Relaxed crystal structures

PdBi2 (C2/m), relaxed in PBE:
{"group": "C2/m", "cell": {"a": 12.932, "b": 4.338, "c": 5.751, "beta": 103.28}, "sites": [["Pd", "4i", 0.2232, 0, 0.3312], ["Bi", "4i", 0.1589, 0, 0.8145], ["Bi", "4i", 0.4269, 0, 0.7067]]}

BiPdTe (P213), relaxed in PBE:
{"group": "P2_13", "cell": {"a": 6.761}, "sites": [["Pd", "4a", -0.0053, -0.0053, -0.0053], ["Bi", "4a", 0.6317, 0.6317, 0.6317], ["Te", "4a", 0.3742, 0.3742, 0.3742]]}

La3Pd3Bi4 (I-43d), relaxed in PBE:
{"group": "I-43d", "cell": {"a": 10.261}, "sites": [["La", "12a", 0.375, 0, 0.25], ["Pd", "12b", 0.875, 0, 0.25], ["Bi", "16c", 0.0837, 0.0837, 0.0837]]}

Y2PdBi2 (Pn-3m), relaxed in PBE:
{"group": "Pn-3m", "origin": 2, "cell": {"a": 6.621}, "sites": [["Pd", "2a", 0.25, 0.25, 0.25], ["Y", "4b", 0, 0, 0], ["Bi", "4c", 0.5, 0.5, 0.5]]}

PdAu3Bi2 (R-3m), relaxed in PBE:
{"group": "R-3m", "cell": {"a": 5.587, "c": 14.321}, "sites": [["Pd", "3a", 0, 0, 0], ["Au", "9d", 0.5, 0, 0.5], ["Bi", "6c", 0, 0, 0.3776]]}

LiPdHg2Bi2 (F222), relaxed in PBE:
{"group": "F222", "cell": {"a": 9.942, "b": 9.864, "c": 5.665}, "sites": [["Pd", "4a", 0, 0, 0], ["Li", "4b", 0, 0, 0.5], ["Bi", "8j", 0.0875, 0.25, 0.25], ["Hg", "8i", 0.25, 0.921, 0.25]]}

MgPdHg2Bi2 (F222), relaxed in PBE:
{"group": "F222", "cell": {"a": 10.339, "b": 10.206, "c": 5.556}, "sites": [["Pd", "4a", 0, 0, 0], ["Mg", "4b", 0, 0, 0.5], ["Bi", "8j", 0.0945, 0.25, 0.25], ["Hg", "8i", 0.25, 0.9132, 0.25]]}

LiPdTl2Bi2 (F222), relaxed in PBE:
{"group": "F222", "cell": {"a": 10.434, "b": 9.91, "c": 5.759}, "sites": [["Pd", "4a", 0, 0, 0], ["Li", "4b", 0, 0, 0.5], ["Bi", "8j", 0.0895, 0.25, 0.25], ["Tl", "8i", 0.25, 0.9132, 0.25]]}

LiPdHg2Bi2 (P4222), relaxed in PBE:
{"group": "P4_222", "cell": {"a": 6.867, "c": 5.84}, "sites": [["Pd", "2c", 0, 0.5, 0], ["Li", "2d", 0, 0.5, 0.5], ["Bi", "4n", 0.1664, 0.1664, 0.25], ["Hg", "4o", 0.3404, 0.3404, 0.75]]}

LiPdSn2Bi2 (F222), relaxed in PBE:
{"group": "F222", "cell": {"a": 9.996, "b": 9.941, "c": 5.725}, "sites": [["Pd", "4a", 0, 0, 0], ["Li", "4b", 0, 0, 0.5], ["Bi", "8j", 0.0878, 0.25, 0.25], ["Sn", "8i", 0.25, 0.9149, 0.25]]}

Li2PdBi (F-43m), relaxed in PBE:
{"group": "F-43m", "cell": {"a": 6.577}, "sites": [["Bi", "4a", 0, 0, 0], ["Li", "4b", 0.5, 0.5, 0.5], ["Pd", "4c", 0.25, 0.25, 0.25], ["Li", "4d", 0.75, 0.75, 0.75]]}
